Relaxed structures: Fd-3m La2Sn2O7(100) on Fd-3m Si(100)

1 cell of La2Sn2O7(100) on 4 of Si(100), with [01-1] along [011]; the film is strained by +1.5% and +1.5% in the plane and −1.2% along its normal. The learned potential PET-MAD placed the film on the substrate, for up to three pairs of terminations. DFT then relaxed up to 6 Å on each side of the interface, with the rest of the substrate held and the rest of the film rigid, and the same atoms of each slab alone.

The interface (8 H, 14 La, 49 O, 68 Si and 14 Sn atoms), relaxed in r2SCAN+rVV10:
153
Lattice="7.6806 0 0 0 7.6806 0 0 0 56" pbc="T T F"
H 1.923 1.66 7.259
H 5.763 1.66 7.259
H 1.923 5.5 7.259
H 5.763 5.5 7.259
H 1.915 3.691 8.409
H 5.755 3.691 8.409
H 1.915 7.531 8.409
H 5.755 7.531 8.409
Si 1.92 2.223 8.633
Si 5.76 2.223 8.633
Si 1.92 6.063 8.633
Si 5.76 6.063 8.633
Si 3.839 1.895 9.924
Si 7.679 1.895 9.924
Si 3.839 5.736 9.924
Si 7.679 5.736 9.924
Si 0 3.818 11.281
Si 3.841 3.818 11.281
Si 0 7.658 11.281
Si 3.841 7.658 11.281
Si 1.92 0.002 12.637
Si 5.76 0.002 12.637
Si 1.92 3.842 12.637
Si 5.76 3.842 12.637
Si 1.92 1.92 13.991
Si 5.76 1.92 13.991
Si 1.92 5.76 13.991
Si 5.76 5.76 13.991
Si 0 1.92 15.349
Si 3.84 1.92 15.349
Si 0 5.76 15.349
Si 3.84 5.76 15.349
Si 0 0 16.707
Si 3.84 0 16.707
Si 0 3.84 16.707
Si 3.84 3.84 16.707
Si 1.92 0 18.064
Si 5.76 0 18.064
Si 1.92 3.84 18.064
Si 5.76 3.84 18.064
Si 1.92 1.92 19.422
Si 5.76 1.92 19.422
Si 1.92 5.76 19.422
Si 5.76 5.76 19.422
Si 0 1.92 20.78
Si 3.84 1.92 20.78
Si 0 5.76 20.78
Si 3.84 5.76 20.78
Si 0 0 22.138
Si 3.84 0 22.138
Si 0 3.84 22.138
Si 3.84 3.84 22.138
Si 1.92 0 23.495
Si 5.76 0 23.495
Si 1.92 3.84 23.495
Si 5.76 3.84 23.495
Si 1.92 1.92 24.853
Si 5.76 1.92 24.853
Si 1.92 5.76 24.853
Si 5.76 5.76 24.853
Si 3.84 1.927 26.222
Si 0 1.982 26.175
Si 3.84 5.688 26.187
Si 0 5.751 26.258
Si 7.68 0.095 27.507
Si 3.839 7.608 27.488
Si 3.839 3.84 27.656
Si 7.679 3.803 27.672
Si 1.932 7.658 28.869
Si 5.747 7.658 28.869
Si 1.934 3.891 29.117
Si 5.744 3.891 29.117
Si 2.733 1.803 30.201
Si 4.944 1.803 30.201
Si 1.137 5.945 30.271
Si 6.541 5.945 30.271
Sn 3.839 5.582 30.663
La 7.679 1.719 30.785
O 2.223 1.559 31.785
O 5.453 1.559 31.785
O 1.868 6.071 31.787
O 5.809 6.072 31.787
O 7.678 3.566 31.971
O 3.838 4.058 31.973
O 7.678 0.241 32.602
La 1.889 3.835 33.281
La 5.788 3.836 33.281
Sn 1.873 7.658 33.303
Sn 5.804 7.659 33.303
O 3.838 7.5 33.816
O 1.631 1.553 34.574
O 6.046 1.554 34.576
O 1.563 6.084 34.557
O 6.112 6.085 34.556
O 3.838 3.81 34.678
O 7.678 3.813 35.09
Sn 7.68 1.9 35.922
Sn 7.677 5.729 35.935
La 3.839 1.957 35.995
La 3.837 5.697 35.966
O 7.678 7.659 36.747
O 6.114 2.244 37.222
O 1.575 2.253 37.208
O 1.563 5.395 37.221
O 6.103 5.383 37.21
O 3.839 7.658 37.216
O 3.836 3.817 37.685
Sn 1.917 3.817 38.538
Sn 5.757 3.818 38.538
La 1.919 7.657 38.538
La 5.758 7.66 38.538
O 7.677 3.817 39.39
O 2.272 2.241 39.855
O 5.415 2.252 39.867
O 2.261 5.381 39.868
O 5.403 5.394 39.854
O 7.678 7.658 39.859
O 3.84 7.658 40.329
Sn 3.838 1.898 41.182
La 7.679 1.897 41.182
Sn 3.838 5.738 41.182
La 7.678 5.738 41.183
O 3.837 3.818 42.037
O 2.262 1.542 42.5
O 5.403 1.555 42.51
O 7.679 3.817 42.505
O 2.274 6.084 42.511
O 5.416 6.093 42.498
O 7.676 7.658 42.974
La 1.959 3.817 43.846
Sn 1.945 7.658 43.822
La 5.717 3.816 43.883
Sn 5.737 7.659 43.853
O 3.836 7.659 44.719
O 1.589 1.593 45.063
O 6.105 1.602 45.1
O 1.59 6.044 45.066
O 6.102 6.033 45.098
O 3.815 3.818 45.253
O 0.009 3.819 45.6
Sn 0.022 1.899 46.367
Sn 0.019 5.739 46.366
La 3.712 1.86 46.701
La 3.712 5.777 46.699
O 7.621 7.659 46.984
O 1.522 1.994 47.754
O 6.227 2.173 47.823
O 6.23 5.471 47.83
O 1.519 5.64 47.754
O 3.459 7.656 48.004
O 3.847 3.822 48.254
Sn 5.729 3.821 48.73
La 1.378 7.651 48.784

The strained slab of Fd-3m La2Sn2O7(100) alone (14 La, 49 O and 14 Sn atoms), relaxed in r2SCAN+rVV10:
77
Lattice="7.6806 0 0 0 7.6806 0 0 0 32" pbc="T T F"
La 7.677 1.407 7.045
Sn 3.838 6.097 7.695
O 1.965 6.479 7.654
O 5.709 6.483 7.652
O 7.678 3.438 7.89
O 3.839 4.182 7.927
O 2.04 1.568 8.127
O 5.634 1.571 8.129
O 7.678 0.053 8.889
La 1.871 3.645 9.235
La 5.806 3.648 9.236
Sn 1.858 0.004 9.443
Sn 5.816 0.006 9.444
O 3.838 7.107 9.653
O 3.838 3.764 10.715
O 1.594 6.057 10.691
O 6.08 6.059 10.69
O 1.702 1.478 10.842
O 5.975 1.48 10.844
O 7.678 3.748 11.158
La 3.837 5.666 11.988
Sn 7.677 5.692 12.003
Sn 7.68 1.869 12.053
La 3.839 1.995 12.152
O 7.677 7.638 12.883
O 1.575 2.231 13.343
O 6.102 5.361 13.345
O 6.114 2.222 13.357
O 1.563 5.374 13.356
O 3.838 7.636 13.351
O 3.835 3.796 13.82
Sn 1.917 3.796 14.673
Sn 5.756 3.797 14.674
La 1.918 7.635 14.674
La 5.757 7.638 14.673
O 7.677 3.795 15.525
O 2.272 2.22 15.99
O 5.414 2.231 16.002
O 2.26 5.36 16.003
O 5.403 5.373 15.99
O 7.678 7.637 15.995
O 3.84 7.637 16.464
Sn 3.837 1.877 17.318
La 7.679 1.876 17.317
Sn 3.838 5.717 17.318
La 7.677 5.717 17.318
O 3.837 3.797 18.172
O 2.262 1.521 18.635
O 5.403 1.534 18.645
O 7.678 3.796 18.641
O 2.273 6.063 18.647
O 5.415 6.072 18.633
O 7.676 7.636 19.11
La 1.959 3.796 19.981
La 5.716 3.795 20.018
Sn 1.945 7.636 19.957
Sn 5.737 7.638 19.988
O 3.836 7.638 20.854
O 1.589 1.572 21.198
O 6.104 1.581 21.236
O 1.59 6.023 21.201
O 6.101 6.011 21.234
O 3.815 3.797 21.389
O 0.009 3.798 21.735
Sn 0.021 1.878 22.502
Sn 0.019 5.718 22.501
La 3.711 1.839 22.836
La 3.712 5.756 22.834
O 7.621 7.638 23.119
O 1.522 1.973 23.889
O 1.519 5.619 23.89
O 6.226 2.151 23.958
O 6.23 5.45 23.965
O 3.459 7.635 24.139
O 3.846 3.801 24.389
Sn 5.729 3.799 24.865
La 1.377 7.63 24.919

The interface (8 H, 14 La, 49 O, 68 Si and 14 Sn atoms), relaxed in r2SCAN+rVV10:
153
Lattice="7.6806 0 0 0 7.6806 0 0 0 57.6" pbc="T T F"
H 1.923 1.66 6.714
H 5.763 1.66 6.714
H 1.923 5.5 6.714
H 5.763 5.5 6.714
H 1.915 3.691 7.864
H 5.755 3.691 7.864
H 1.915 7.531 7.864
H 5.755 7.531 7.864
Si 1.92 2.223 8.088
Si 5.76 2.223 8.088
Si 1.92 6.063 8.088
Si 5.76 6.063 8.088
Si 3.839 1.895 9.379
Si 7.679 1.895 9.379
Si 3.839 5.736 9.379
Si 7.679 5.736 9.379
Si 0 3.818 10.735
Si 3.841 3.818 10.735
Si 0 7.658 10.735
Si 3.841 7.658 10.735
Si 1.92 0.002 12.091
Si 5.76 0.002 12.091
Si 1.92 3.842 12.091
Si 5.76 3.842 12.091
Si 1.92 1.92 13.446
Si 5.76 1.92 13.446
Si 1.92 5.76 13.446
Si 5.76 5.76 13.446
Si 0 1.92 14.804
Si 3.84 1.92 14.804
Si 0 5.76 14.804
Si 3.84 5.76 14.804
Si 0 0 16.162
Si 3.84 0 16.162
Si 0 3.84 16.162
Si 3.84 3.84 16.162
Si 1.92 0 17.519
Si 5.76 0 17.519
Si 1.92 3.84 17.519
Si 5.76 3.84 17.519
Si 1.92 1.92 18.877
Si 5.76 1.92 18.877
Si 1.92 5.76 18.877
Si 5.76 5.76 18.877
Si 0 1.92 20.235
Si 3.84 1.92 20.235
Si 0 5.76 20.235
Si 3.84 5.76 20.235
Si 0 0 21.593
Si 3.84 0 21.593
Si 0 3.84 21.593
Si 3.84 3.84 21.593
Si 1.92 0 22.95
Si 5.76 0 22.95
Si 1.92 3.84 22.95
Si 5.76 3.84 22.95
Si 1.92 1.92 24.308
Si 5.76 1.92 24.308
Si 1.92 5.76 24.308
Si 5.76 5.76 24.308
Si 0.01 1.953 25.63
Si 0.003 5.725 25.613
Si 3.838 1.94 25.721
Si 3.835 5.737 25.732
Si 0.009 7.667 26.884
Si 7.637 3.855 27.011
Si 3.839 0.004 27.091
Si 3.861 3.831 27.175
Si 5.862 0.018 28.308
Si 1.837 0.051 28.382
Si 1.853 3.772 28.456
Si 5.823 3.826 28.54
Si 1.116 5.756 29.414
Si 6.454 1.831 29.711
Si 1.215 1.898 29.725
Si 6.379 5.852 29.676
O 5.738 1.595 31.146
O 5.714 6.122 31.124
La 3.783 0.035 31.439
Sn 4.109 3.865 31.353
O 3.139 5.434 32.377
O 3.394 2.281 32.55
O 5.666 3.903 32.678
O 2.047 0.032 33.298
O 4.973 7.669 33.273
La 5.968 1.928 33.771
La 6.071 5.823 33.808
Sn 2.306 1.872 34.15
Sn 2.318 5.852 34.127
O 2.145 3.862 34.778
O 0.606 1.615 35.21
O 0.626 6.108 35.206
O 6.108 3.865 35.319
O 3.85 1.642 35.391
O 3.866 6.064 35.364
O 6.124 0.01 35.843
Sn 0.319 0.017 36.618
Sn 4.247 0.015 36.641
La 0.306 3.85 36.591
La 4.255 3.859 36.645
O 2.28 0.015 37.466
O 0.016 1.581 37.939
O 4.554 1.593 37.927
O 2.279 3.856 37.934
O 0.004 6.12 37.929
O 4.545 6.132 37.941
O 6.119 3.853 38.404
La 2.278 1.936 39.257
Sn 6.119 1.935 39.257
La 2.281 5.775 39.257
Sn 6.12 5.775 39.257
O 6.118 0.014 40.109
O 2.279 0.015 40.578
O 0.002 2.278 40.586
O 4.543 2.29 40.573
O 0.016 5.421 40.573
O 4.554 5.433 40.585
O 2.28 3.858 41.047
La 0.36 0.015 41.901
La 4.199 0.017 41.901
Sn 0.359 3.856 41.901
Sn 4.2 3.855 41.901
O 6.12 3.855 42.755
O 6.119 0.016 43.224
O 0.705 2.291 43.23
O 3.844 2.28 43.218
O 0.714 5.433 43.216
O 3.857 5.421 43.229
O 2.279 0.013 43.693
Sn 2.279 1.987 44.496
La 6.12 1.976 44.518
Sn 2.281 5.746 44.568
La 6.119 5.733 44.588
O 2.279 3.862 45.363
O 0.699 1.636 45.782
O 3.861 1.637 45.778
O 6.121 3.824 45.859
O 0.706 6.069 45.992
O 3.853 6.068 45.995
O 6.119 7.573 46.315
Sn 0.427 0.099 47.04
Sn 4.132 0.101 47.039
La 0.371 3.689 47.357
La 4.194 3.69 47.361
O 2.28 0 47.955
O 4.665 1.406 48.414
O 7.575 1.398 48.42
O 2.279 3.44 48.54
O 6.123 3.837 48.716
Sn 6.122 2.156 49.897
La 2.281 1.717 50.019
O 0.154 2.146 50.878
O 4.406 2.143 50.872

The strained slab of Fd-3m La2Sn2O7(100) alone (14 La, 49 O and 14 Sn atoms), relaxed in r2SCAN+rVV10:
77
Lattice="7.6806 0 0 0 7.6806 0 0 0 33.6" pbc="T T F"
O 4.427 2.142 6.511
O 4.425 5.569 6.511
La 3.947 0.015 7.359
Sn 4.415 3.856 7.479
O 6.076 3.855 8.673
O 5.686 0.015 8.836
O 3.632 2.394 8.94
O 3.635 5.317 8.943
O 2.266 0.015 9.455
La 5.939 1.927 10.025
La 5.94 5.785 10.025
Sn 2.359 1.873 10.342
Sn 2.36 5.838 10.344
O 2.144 3.855 11.073
O 0.647 1.59 11.396
O 0.648 6.12 11.395
O 6.076 3.856 11.52
O 3.889 1.593 11.598
O 3.89 6.119 11.601
O 6.118 0.016 12.016
Sn 0.323 0.014 12.812
La 0.309 3.855 12.789
Sn 4.246 0.017 12.886
La 4.239 3.856 12.873
O 2.273 0.014 13.686
O 4.547 1.593 14.146
O 7.678 6.12 14.148
O 0.009 1.581 14.159
O 2.272 3.856 14.154
O 4.538 6.131 14.16
O 6.112 3.853 14.623
La 2.271 1.936 15.477
Sn 6.112 1.935 15.476
La 2.274 5.775 15.476
Sn 6.113 5.774 15.477
O 6.111 0.014 16.328
O 2.272 0.015 16.798
O 4.536 2.29 16.793
O 7.676 2.278 16.806
O 0.009 5.42 16.793
O 4.547 5.432 16.805
O 2.273 3.858 17.267
La 0.352 0.015 18.121
La 4.192 0.016 18.12
Sn 0.352 3.856 18.121
Sn 4.193 3.855 18.121
O 6.113 3.855 18.975
O 6.112 0.016 19.444
O 0.698 2.291 19.45
O 3.837 2.28 19.438
O 0.707 5.433 19.436
O 3.85 5.421 19.448
O 2.272 0.013 19.913
Sn 2.272 1.987 20.716
La 6.113 1.976 20.738
Sn 2.274 5.746 20.787
La 6.112 5.732 20.808
O 2.272 3.862 21.583
O 0.692 1.636 22.002
O 3.854 1.636 21.998
O 6.114 3.823 22.078
O 0.699 6.068 22.212
O 3.846 6.068 22.215
O 6.112 7.573 22.535
Sn 0.42 0.099 23.26
Sn 4.125 0.101 23.258
La 0.364 3.688 23.577
La 4.186 3.69 23.581
O 2.273 0 24.175
O 4.658 1.405 24.634
O 7.568 1.398 24.64
O 2.272 3.44 24.76
O 6.116 3.837 24.936
Sn 6.115 2.156 26.117
La 2.274 1.716 26.239
O 0.147 2.146 27.098
O 4.399 2.142 27.091

The interface (8 H, 14 La, 49 O, 68 Si and 14 Sn atoms), relaxed in r2SCAN+rVV10:
153
Lattice="7.6806 0 0 0 7.6806 0 0 0 60.48" pbc="T T F"
H 1.923 1.66 7.792
H 5.763 1.66 7.792
H 1.923 5.5 7.792
H 5.763 5.5 7.792
H 1.915 3.691 8.942
H 5.755 3.691 8.942
H 1.915 7.531 8.942
H 5.755 7.531 8.942
Si 1.92 2.223 9.166
Si 5.76 2.223 9.166
Si 1.92 6.063 9.166
Si 5.76 6.063 9.166
Si 3.839 1.895 10.457
Si 7.679 1.895 10.457
Si 3.839 5.736 10.457
Si 7.679 5.736 10.457
Si 0 3.818 11.813
Si 3.841 3.818 11.813
Si 0 7.658 11.813
Si 3.841 7.658 11.813
Si 1.92 0.002 13.169
Si 5.76 0.002 13.169
Si 1.92 3.842 13.169
Si 5.76 3.842 13.169
Si 1.92 1.92 14.524
Si 5.76 1.92 14.524
Si 1.92 5.76 14.524
Si 5.76 5.76 14.524
Si 0 1.92 15.882
Si 3.84 1.92 15.882
Si 0 5.76 15.882
Si 3.84 5.76 15.882
Si 0 0 17.239
Si 3.84 0 17.239
Si 0 3.84 17.239
Si 3.84 3.84 17.239
Si 1.92 0 18.597
Si 5.76 0 18.597
Si 1.92 3.84 18.597
Si 5.76 3.84 18.597
Si 1.92 1.92 19.955
Si 5.76 1.92 19.955
Si 1.92 5.76 19.955
Si 5.76 5.76 19.955
Si 0 1.92 21.313
Si 3.84 1.92 21.313
Si 0 5.76 21.313
Si 3.84 5.76 21.313
Si 0 0 22.671
Si 3.84 0 22.671
Si 0 3.84 22.671
Si 3.84 3.84 22.671
Si 1.92 0 24.028
Si 5.76 0 24.028
Si 1.92 3.84 24.028
Si 5.76 3.84 24.028
Si 1.92 1.92 25.386
Si 5.76 1.92 25.386
Si 1.92 5.76 25.386
Si 5.76 5.76 25.386
Si 3.854 1.919 26.694
Si 3.85 5.739 26.686
Si 7.678 1.913 26.834
Si 7.667 5.737 26.799
Si 3.833 3.837 28.037
Si 3.821 7.66 27.987
Si 0.019 7.633 28.212
Si 0.006 3.85 28.251
Si 2.021 3.935 29.518
Si 2.026 7.597 29.485
Si 5.679 7.623 29.479
Si 5.687 3.768 29.58
Si 4.663 5.712 30.39
Si 2.6 1.927 30.578
Si 4.986 1.807 30.715
Si 2.406 5.774 31.018
O 2.323 1.902 32.178
Sn 4.273 1.483 33.301
La 0.528 0.867 33.375
O 2.88 0.356 34.212
O 5.946 0.919 34.312
O 4.115 3.145 34.297
O 0.558 2.756 34.486
O 5.867 5.643 34.611
O 0.613 7.177 35.215
La 6.227 3.614 35.488
La 2.326 3.385 35.817
Sn 6.276 7.136 35.841
Sn 2.462 7.271 36.026
O 4.357 7.23 36.737
O 2.145 5.565 37.041
O 6.646 1.026 37.14
O 2.152 1.231 37.111
O 4.382 3.395 37.095
O 6.646 5.632 37.211
O 0.535 3.385 37.634
Sn 0.526 1.481 38.446
La 4.481 1.505 38.424
Sn 0.537 5.274 38.472
La 4.451 5.251 38.462
O 0.549 7.22 39.299
O 2.128 1.814 39.76
O 6.666 1.805 39.774
O 6.655 4.944 39.762
O 2.115 4.957 39.773
O 4.391 7.219 39.768
O 4.388 3.379 40.237
Sn 2.47 3.379 41.09
Sn 6.309 3.38 41.09
La 2.471 7.218 41.09
La 6.31 7.221 41.09
O 0.549 3.378 41.942
O 2.825 1.803 42.406
O 5.967 1.814 42.418
O 2.813 4.943 42.419
O 5.955 4.956 42.406
O 0.55 7.22 42.411
O 4.392 7.22 42.881
La 0.551 1.459 43.734
Sn 4.39 1.46 43.734
La 0.549 5.3 43.735
Sn 4.391 5.3 43.734
O 4.39 3.38 44.589
O 5.968 5.655 45.049
O 2.814 1.104 45.052
O 5.956 1.117 45.062
O 0.551 3.379 45.057
O 2.826 5.646 45.063
O 0.548 7.219 45.526
La 6.254 3.391 46.367
La 2.519 3.471 46.427
Sn 2.491 7.206 46.358
Sn 6.278 7.203 46.355
O 4.386 7.209 47.2
O 1.915 5.615 47.494
O 6.579 5.598 47.612
O 2.251 1.099 47.786
O 4.428 3.324 47.795
O 6.577 1.06 47.866
O 0.563 3.263 48.102
Sn 0.612 1.383 48.898
Sn 0.464 5.254 48.869
La 4.371 1.238 49.07
La 4.744 5.128 49.422
O 0.546 7.202 49.683
O 2.125 4.942 50.036
O 6.784 4.731 50.213
O 3.862 7.146 50.504
O 4.096 2.995 50.686
O 1.371 1.781 50.793
Sn 2.306 3.456 51.349
La 1.964 6.821 51.527
O 2.123 4.797 52.73

The strained slab of Fd-3m La2Sn2O7(100) alone (14 La, 49 O and 14 Sn atoms), relaxed in r2SCAN+rVV10:
77
Lattice="7.6806 0 0 0 7.6806 0 0 0 34.56" pbc="T T F"
O 5.879 1.028 6.955
La 0.246 0.875 8.159
Sn 4.549 1.203 8.34
O 2.884 0.263 8.902
O 4.083 2.987 9.008
O 0.568 2.792 9.188
O 5.816 5.706 9.477
O 6.03 1.038 9.653
O 0.622 7.149 10.011
La 6.214 3.649 10.255
La 2.344 3.282 10.627
Sn 6.352 7.06 10.822
Sn 2.479 7.205 10.8
O 4.358 7.156 11.592
O 2.156 5.494 11.835
O 2.191 1.157 11.912
O 4.422 3.332 11.895
O 6.701 5.489 12.072
O 6.711 0.83 12.195
O 0.629 3.295 12.496
Sn 0.62 1.401 13.335
La 4.56 1.428 13.272
Sn 0.615 5.185 13.337
La 4.488 5.165 13.322
O 0.635 7.137 14.166
O 2.214 1.731 14.627
O 6.752 1.722 14.641
O 2.201 4.874 14.639
O 6.741 4.861 14.629
O 4.477 7.136 14.634
O 4.474 3.296 15.104
Sn 2.556 3.296 15.957
Sn 6.395 3.297 15.957
La 2.557 7.135 15.957
La 6.396 7.138 15.957
O 0.635 3.295 16.809
O 2.911 1.72 17.273
O 6.053 1.731 17.285
O 2.899 4.859 17.286
O 6.041 4.873 17.273
O 0.636 7.137 17.278
O 4.478 7.137 17.748
La 0.637 1.376 18.601
Sn 4.476 1.377 18.601
La 0.636 5.217 18.602
Sn 4.477 5.217 18.601
O 4.476 3.297 19.456
O 2.901 1.021 19.918
O 6.042 1.033 19.929
O 0.637 3.296 19.924
O 2.912 5.562 19.93
O 6.054 5.571 19.916
O 0.634 7.136 20.393
La 6.34 3.308 21.234
Sn 2.577 7.123 21.224
Sn 6.364 7.12 21.222
La 2.605 3.388 21.294
O 4.472 7.126 22.067
O 2.001 5.532 22.361
O 6.665 5.515 22.479
O 2.337 1.016 22.652
O 6.663 0.977 22.733
O 4.513 3.24 22.662
O 0.649 3.18 22.968
Sn 0.55 5.171 23.736
Sn 0.698 1.3 23.765
La 4.457 1.155 23.937
La 4.83 5.045 24.289
O 0.632 7.119 24.55
O 2.211 4.858 24.903
O 6.87 4.648 25.08
O 3.948 7.063 25.371
O 4.182 2.911 25.553
O 1.457 1.698 25.66
Sn 2.392 3.373 26.215
La 2.05 6.738 26.393
O 2.209 4.714 27.597
